Relaxed structures: CaZr on amorphous Al2O3

The learned potential PET-MAD made the oxide and the electrode by melting and quenching. DFT then relaxed the atoms toward forces of 0.1 eV/Å.

A periodic stack of oxide and electrode (Al58Ca18O87Zr18), relaxed in r2SCAN:
181
Lattice="10.5 0 0 0 10.5 0 0 0 25.6672" pbc="T T T"
Al 2.764 6.023 0.038
O 6.151 3.506 0.116
Al 0.375 0.575 0.249
O 6.151 5.992 0.188
O 3.464 4.263 0.283
O 8.916 4.802 0.266
O 3.996 1.428 0.515
Al 5.75 1.834 0.483
Al 2.776 2.715 0.714
Al 3.534 10.179 0.726
O 1.727 9.931 0.751
Al 7.21 4.77 0.868
O 1.111 6.015 0.9
Al 5.664 7.58 0.983
Al 1.083 8.015 0.999
O 9.759 8.273 0.988
O 3.956 6.81 1.33
Al 10.128 5.341 1.502
O 4.965 9.495 1.576
O 10.154 1.188 1.703
O 6.166 1.529 2.201
O 2.207 2.597 2.383
O 6.684 7.486 2.416
O 8.002 9.851 2.422
O 7.357 4.438 2.577
O 9.216 6.392 2.597
Al 6.274 10.189 2.629
Al 0.453 2.375 2.693
O 0.048 4.107 2.7
O 1.844 7.846 2.674
Al 8.752 8.185 2.674
Al 3.214 6.702 2.966
Al 6.999 2.828 3.193
Al 9.341 0.306 3.372
O 2.549 5.152 3.547
O 10.107 9.115 3.547
O 8.337 1.819 3.61
Al 2.795 3.429 3.906
Al 8.123 5.754 3.889
O 0.295 1.277 4.069
Al 6.142 7.581 4.117
Al 0.982 8.268 4.18
Al 0.616 5.022 4.281
O 4.263 7.419 4.269
O 5.996 9.456 4.256
O 8.114 7.709 4.443
O 4.062 2.526 4.57
O 6.486 5.885 4.754
O 6.83 3.21 4.929
O 9.349 4.94 4.894
O 1.313 3.471 5.036
O 0.818 6.671 4.974
O 8.65 0.047 5.262
O 2.072 9.123 5.294
Al 7.903 1.718 5.365
Al 0.378 2.023 5.613
Al 3.482 8.112 5.762
Al 8.722 8.832 5.764
Al 6.425 4.6 5.977
Al 6.134 9.872 5.973
O 6.314 1.123 6.136
Al 4.825 2.24 6.082
O 9.272 2.598 6.28
O 10.316 8.514 6.542
Al 9.274 4.423 6.598
O 4.596 9.236 6.606
O 2.781 6.873 6.795
O 7.287 8.85 6.816
O 0.751 0.909 6.897
O 5.108 3.831 6.855
Al 0.924 6.855 6.908
Al 1.258 9.673 6.916
O 7.694 4.863 7.146
O 0.163 5.245 7.313
O 3.956 1.409 7.402
Ca 3.724 5.189 7.987
Al 3.776 10.193 8.004
Ca 9.199 1.29 8.354
Ca 1.996 1.848 8.646
Ca 6.441 8.597 8.963
Ca 5.517 2.139 9.124
Ca 7.624 5.211 9.39
Zr 0.594 5.076 9.532
Ca 2.736 7.957 9.719
Ca 10.064 8.493 9.94
Zr 9.237 3.063 11.21
Zr 4.965 5.042 11.268
Zr 7.779 0.366 11.366
Zr 3.694 0.228 11.483
Zr 2.499 3.257 11.486
Zr 0.563 0.786 11.655
Zr 9.873 5.95 12.02
Zr 6.246 2.538 12.27
Zr 2.321 6.147 12.558
Ca 5.155 7.786 12.921
Zr 1.433 9.051 13.252
Zr 7.864 4.634 13.58
Ca 8.55 8.56 13.559
Zr 8.954 1.65 13.918
Zr 0.701 3.841 13.873
Zr 4.087 4.059 13.914
Zr 2.351 1.326 13.977
Ca 5.65 0.356 14.518
Zr 0.339 6.565 15.007
Ca 3.305 8.529 16.065
Zr 2.405 5.224 16.442
Ca 6.894 6.656 16.404
Ca 10.388 9.646 16.424
Ca 5.882 3.084 16.652
Ca 9.502 3.753 16.771
Ca 2.226 1.976 17.245
Al 0.543 6.614 18.221
Ca 7.079 10.075 18.225
O 1.228 0.122 18.299
O 0.264 2.677 18.304
O 3.572 8.626 18.356
O 6.606 7.714 18.475
O 1.961 5.442 18.592
Al 10.112 1 18.667
O 9.316 9.878 18.743
O 5.808 3.109 18.965
Al 6.142 4.883 19.005
Al 4.919 7.754 19.111
Al 2.192 9.396 19.122
O 4.616 5.957 19.278
O 9.489 7.034 19.256
Al 7.752 6.965 19.676
Al 3.193 4.847 19.822
O 1.278 7.968 19.786
Al 0.459 3.189 19.984
Al 9.718 8.677 19.989
O 2.245 3.185 20.119
O 6.937 0.729 20.276
O 5.307 9.026 20.341
O 9.84 1.712 20.4
Al 5.701 2.337 20.551
O 7 5.602 20.569
O 8.003 8.45 20.724
O 2.521 10.191 20.705
O 10.372 4.566 20.776
O 4.444 3.826 21.038
Al 8.253 1.578 21.202
O 4.424 1.254 21.313
Al 2.028 7.289 21.332
O 2.87 5.767 21.363
O 10.347 9.515 21.434
Al 6.893 9.705 21.374
Al 3.142 2.507 21.528
O 7.167 2.966 21.49
Al 4.198 9.849 21.47
Al 1.224 0.039 21.89
Al 7.092 4.653 22.091
O 1.541 1.696 22.32
Al 10.284 5.339 22.272
O 0.537 6.974 22.292
O 3.188 8.348 22.265
O 8.069 0.354 22.493
Al 3.964 4.926 22.581
O 5.652 9.674 22.677
O 8.603 5.096 22.939
Al 10.336 8.51 22.937
O 3.046 3.448 23.101
O 5.702 4.736 23.206
O 1.225 9.604 23.462
Al 1.482 2.875 23.678
O 0.398 4.292 23.66
O 9.036 8.039 23.877
Al 2.7 8.687 23.942
Al 8.182 0.958 24.158
O 8.801 2.52 24.161
O 3.754 5.888 24.165
Al 9.226 4.133 24.317
Al 5.771 9.703 24.417
O 4.02 9.546 24.771
O 6.52 0.776 24.922
Al 5.074 4.843 24.952
O 9.345 10.465 25.088
O 2.058 7.653 25.167
O 1.402 2.082 25.301
O 6.778 8.619 25.434
Al 8.642 8.776 25.361

A periodic stack of oxide and electrode (Al58Ca18O87Zr18), relaxed in r2SCAN:
181
Lattice="10.5 0 0 0 10.5 0 0 0 26.1101" pbc="T T T"
O 4.502 2.372 0.14
O 10.196 7.391 0.083
O 6.763 3.91 0.2
O 3.986 5.307 0.186
O 5.719 10.321 0.212
Al 5.792 8.635 0.322
O 0.356 1.586 0.524
Al 0.661 3.349 0.503
Al 5.113 3.999 0.627
O 7.522 8.199 0.695
Al 2.421 5.237 1.042
Al 5.602 1.237 1.12
O 9.646 3.885 1.234
O 0.439 9.508 1.219
Al 7.924 3.304 1.308
O 4.497 7.997 1.269
O 2.168 3.555 1.576
O 7.296 1.636 1.786
O 1.61 6.55 1.893
Al 0.28 7.85 1.87
Al 0.596 0.551 2.01
O 4.926 4.016 2.424
Al 7.649 7.73 2.417
O 9.213 6.876 2.462
O 4.591 1.318 2.58
Al 9.469 5.09 2.604
O 2.163 0.954 2.689
Al 3.215 2.613 2.701
O 7.825 4.415 2.726
O 6.216 6.757 2.93
Al 4.545 7.532 2.911
Al 7.944 0.542 3.076
O 9.727 0.656 3.113
Al 6.228 4.96 3.251
O 7.46 9.274 3.317
Al 3.581 0.137 3.432
O 0.412 4.911 3.598
O 3.537 6.313 3.723
Al 1.619 6.378 3.733
O 0.77 7.982 3.761
O 4.104 8.99 3.904
O 2.683 3.166 4.342
O 7.811 1.048 4.763
Al 1.06 3.775 4.877
O 6.563 4.91 4.947
O 3.597 0.848 5.017
Al 9.779 0.798 4.972
O 10.2 2.546 5.052
Al 7.516 9.082 5.209
Al 0.279 8.742 5.333
O 1.854 5.751 5.412
O 9.212 9.547 5.376
O 0.924 10.462 5.435
Al 3.626 5.849 5.505
Al 4.406 8.944 5.727
Al 3.786 2.576 5.761
O 7.577 7.446 5.792
Al 7.76 5.777 6.031
O 6.008 9.518 6.022
O 4.245 4.334 6.128
O 9.405 5.239 6.229
Al 2.369 0.454 6.263
O 5.506 2.245 6.3
O 4.255 7.262 6.317
Al 7.208 1.466 6.44
Al 6.034 3.987 6.39
O 7.773 3.192 6.633
Al 9.603 3.355 6.633
O 0.658 7.681 6.638
O 0.89 3.936 6.658
Al 0.57 5.844 6.867
O 3.282 9.627 6.929
O 2.839 1.899 7.152
O 6.677 5.326 7.438
Ca 6.195 7.504 7.856
Ca 2.478 7.856 8.09
Ca 4.802 0.714 8.266
Ca 1.671 3.238 8.621
Ca 8.613 10.375 8.868
Ca 7.71 3.916 9.043
Ca 10.255 6.54 10.171
Ca 2.046 10.309 10.799
Ca 4.45 5.449 10.855
Zr 9.742 1.984 11.268
Zr 5.223 8.931 11.293
Zr 7.382 7.187 11.508
Zr 6.746 1.196 11.806
Zr 1.211 4.034 11.923
Zr 3.874 2.449 12.137
Zr 9.287 9.707 12.134
Zr 7.933 4.119 12.351
Ca 2.117 7.449 13.139
Zr 1.264 1.375 13.457
Zr 9.142 6.857 13.586
Zr 4.469 10.433 13.714
Zr 7.01 9.138 13.86
Zr 8.614 1.495 14.186
Ca 5.697 6.088 14.258
Zr 10.146 4.08 14.375
Zr 5.689 2.603 14.464
Zr 2.697 3.988 14.481
Ca 0.008 9.511 15.548
Zr 3.17 1.275 15.743
Zr 0.698 2.359 16.252
Ca 3.733 8.174 16.454
Ca 6.318 0.324 16.816
Ca 8.081 3.747 16.781
Ca 0.661 5.823 17.035
Ca 3.967 4.001 17.552
Ca 7.441 7.295 17.861
O 3.743 7.936 18.778
O 8.714 3.192 18.994
O 2.167 5.258 19.019
O 5.481 10.437 18.977
O 0.97 7.761 19.29
O 7.013 5.691 19.495
Al 2.56 6.885 19.529
O 0.831 2.606 19.588
Al 9.703 6.95 19.618
Al 4.192 9.428 19.614
O 2.613 10.339 19.646
O 8.617 8.408 19.74
O 10.335 0.221 19.807
O 5.993 2.878 19.774
Al 7.453 4 19.8
Al 1.07 9.452 19.8
Al 6.253 1.105 20.02
Al 9.63 2.012 19.969
O 3.238 2.842 20.032
O 7.975 0.908 20.129
Al 2.102 1.448 20.16
Al 1.779 3.998 20.159
Al 8.853 9.933 20.518
O 4.631 5.256 20.687
Al 4.664 3.529 20.768
Al 6.26 5.769 21.095
O 2.548 6.957 21.33
O 4.551 8.905 21.258
O 9.914 6.612 21.426
O 0.915 9.059 21.548
O 5.497 0.912 21.597
O 7.313 4.287 21.594
O 9.748 2.637 21.714
O 1.588 1.161 21.852
O 1.774 4.036 21.974
Al 0.95 7.363 21.988
O 5.904 6.958 22.322
Al 4.038 7.368 22.255
O 9.156 10.169 22.277
O 4.658 3.367 22.552
Al 8.425 3.326 22.687
Al 4.913 9.999 22.683
Al 0.451 10.401 22.661
Al 0.893 2.556 22.792
Al 5.669 1.99 23.018
Al 9.393 6.155 23.124
Al 3.161 4.226 23.163
O 6.621 9.556 23.342
O 7.44 1.895 23.363
O 3.685 5.911 23.538
O 3.758 8.768 23.513
Al 8.087 0.148 23.62
O 9.169 4.542 23.643
O 0.563 6.672 23.576
Al 6.688 7.796 23.638
O 4.57 0.904 23.857
O 0.115 1.335 23.881
O 8.357 7.39 24.042
O 0.871 9.421 24.138
O 2.438 2.907 24.167
Al 2.513 9.161 24.725
Al 3.417 1.618 24.997
O 5.603 7.514 25.019
Al 4.049 6.655 25.135
O 8.983 10.057 25.094
Al 0.344 0.277 25.341
Al 0.937 6.603 25.261
O 2.484 7.5 25.436
O 2.431 0.254 25.495
Al 8.847 8.329 25.573
O 1.209 4.951 25.849

A periodic stack of oxide and electrode (Al58Ca18O87Zr18), relaxed in r2SCAN:
181
Lattice="10.5 0 0 0 10.5 0 0 0 26.8811" pbc="T T T"
O 2.108 1.132 0.023
Al 1.788 8.099 0.103
O 8.221 9.569 0.138
Al 3.949 1.071 0.253
O 4.801 2.616 0.302
O 5.872 7.387 0.444
Al 9.539 5.162 0.584
Al 2.279 5.447 0.626
O 5.305 10.321 0.642
Al 4.64 8.673 0.735
Al 10.034 9.559 0.849
Al 6.374 3.077 0.913
O 8.943 3.484 0.906
O 8.404 6.316 1.032
Al 7.011 10.439 1.08
O 10.12 0.768 1.185
O 7.361 1.64 1.178
O 0.63 5.03 1.232
O 1.359 9.393 1.402
O 2.578 7.033 1.457
Al 6.813 6.31 1.584
Al 1.463 0.766 1.75
O 5.97 4.681 1.762
Al 9.174 2.04 2.002
O 3.239 1.198 2.217
O 2.793 4.45 2.205
O 9.662 8.598 2.251
O 4.28 8.809 2.51
O 0.517 2.483 2.713
Al 1.092 4.171 2.749
Al 4.431 4.681 2.725
O 7.046 9.648 2.729
Al 3.161 7.505 3.009
O 7.107 7.033 3.223
Al 8.271 8.409 3.277
O 4.458 6.315 3.415
Al 0.467 8.977 3.461
O 0.963 0.162 3.614
O 8.435 1.798 3.551
Al 5.442 9.634 3.584
Al 3.862 1.88 3.718
O 4.769 3.464 3.948
O 5.359 0.841 4.089
O 1.829 7.938 4.097
O 0.394 4.696 4.211
Al 0.766 1.724 4.409
Al 5.812 6.859 4.438
Al 7.146 1.351 4.602
O 9.491 8.541 4.587
O 2.434 2.491 4.686
O 5.528 8.506 4.934
O 6.213 5.542 5.511
Al 5.506 3.882 5.576
O 2.742 5.713 5.57
O 7.686 0.1 5.735
O 6.839 2.749 5.67
Al 1.876 7.185 5.787
O 10.336 1.675 5.935
Al 2.671 3.986 5.865
Al 10.499 4.936 5.866
O 0.19 6.695 6.229
Al 9.525 8.047 6.28
O 8.86 4.611 6.435
Al 9.106 0.597 6.676
O 4.193 3.672 6.684
O 7.945 7.423 6.727
O 1.144 3.846 6.758
Al 7.474 5.747 6.84
O 2.151 8.4 7.014
Ca 6.346 9.15 6.974
O 10.042 9.592 7.049
Al 7.889 3.209 7.055
O 2.062 0.908 7.326
Al 0.864 2.221 7.588
Al 1.306 9.834 7.723
O 6.825 4.405 7.829
O 8.357 1.741 7.856
Ca 4.811 4.558 8.804
Ca 2.776 7.724 9.149
Ca 3.338 1.051 9.38
Ca 7.36 1.697 10.04
Ca 0.042 0.233 10.662
Ca 0.838 4.118 10.672
Ca 6.148 8.521 10.832
Ca 7.286 5.109 12.005
Zr 4.149 3.813 12.327
Zr 3.309 6.541 12.338
Zr 2.702 9.309 12.525
Zr 4.996 0.885 12.742
Ca 10.225 7.444 12.682
Zr 1.964 1.991 13.152
Zr 8.001 10.443 13.439
Zr 9.692 2.33 13.558
Zr 5.382 8.607 14.106
Zr 4.936 5.738 14.566
Zr 1.939 4.81 14.731
Ca 6.943 3.211 15.044
Zr 2.187 7.546 14.99
Zr 0.431 10.144 15.039
Zr 3.923 2.774 15.132
Zr 3.215 10.491 15.194
Ca 9.352 5.664 15.735
Zr 6.103 0.225 15.863
Zr 8.208 8.687 15.858
Zr 0.91 2.459 16.058
Zr 8.883 0.994 16.317
Ca 4.709 8.117 17.361
Al 1.089 5.225 17.638
Ca 4.061 4.605 17.791
O 9.959 5.759 18.28
Al 9.541 7.493 18.603
Ca 4.706 1.445 18.683
Ca 8.562 4.002 18.672
Ca 1.044 10.405 18.714
O 2.219 5.192 19.033
Ca 7.384 9.744 19.086
O 0.486 8.249 19.477
O 4.58 3.455 19.668
O 3.183 0.472 20.131
O 8.513 7.619 20.311
O 8.943 0.015 20.526
O 0.829 1.421 20.538
O 6.85 5.28 20.646
Al 2.421 4.966 20.725
O 8.796 3.149 20.792
Al 5.316 4.36 20.926
Al 1.336 7.864 20.936
Al 4.211 9.704 20.896
Al 9.653 1.583 20.962
Al 2.458 1.779 21.084
O 3.082 8.2 21.053
Al 9.157 8.98 21.334
O 4.016 5.504 21.417
O 2.146 3.49 21.646
O 1.353 6.178 21.564
Al 7.341 6.906 21.575
Al 7.76 4.163 21.776
O 0.281 8.797 22.082
O 6.207 3.295 22.156
Al 4.032 7.142 22.203
O 5.751 7.448 22.177
O 3.738 1.836 22.398
O 7.812 8.673 22.449
O 9.63 1.484 22.749
O 4.461 9.688 22.743
O 8.082 5.658 22.766
Al 6.168 9.148 23.027
Al 5.382 1.967 23.149
Al 0.979 5.623 23.21
Al 2.935 3.222 23.373
O 10.251 4.378 23.419
O 6.728 0.709 23.48
Al 10.389 2.685 23.829
O 3.359 7.438 23.84
Al 8.47 0.749 23.893
O 2.465 4.916 23.852
O 10.496 6.968 23.944
Al 0.362 8.802 23.875
O 1.573 2.217 24.201
O 4.532 3.111 24.304
Al 9.046 5.901 24.26
O 1.779 9.714 24.42
O 9.31 9.712 24.383
Al 3.812 9.214 24.54
O 5.681 8.673 24.733
O 9.062 2.118 25.002
Al 3.265 6.031 25.042
O 5.157 5.778 25.089
O 7.941 7.153 25.136
Al 2.159 0.802 25.159
O 3.896 0.489 25.257
Al 6.165 7.149 25.479
O 9.27 4.873 25.713
Al 8.807 8.586 25.691
Al 4.941 3.993 25.777
Al 8.44 3.347 26.056
O 6.745 3.717 26.149
O 1.846 6.543 26.063
O 3.442 4.725 26.412
O 10.486 8.478 26.352
O 3.415 8.653 26.369
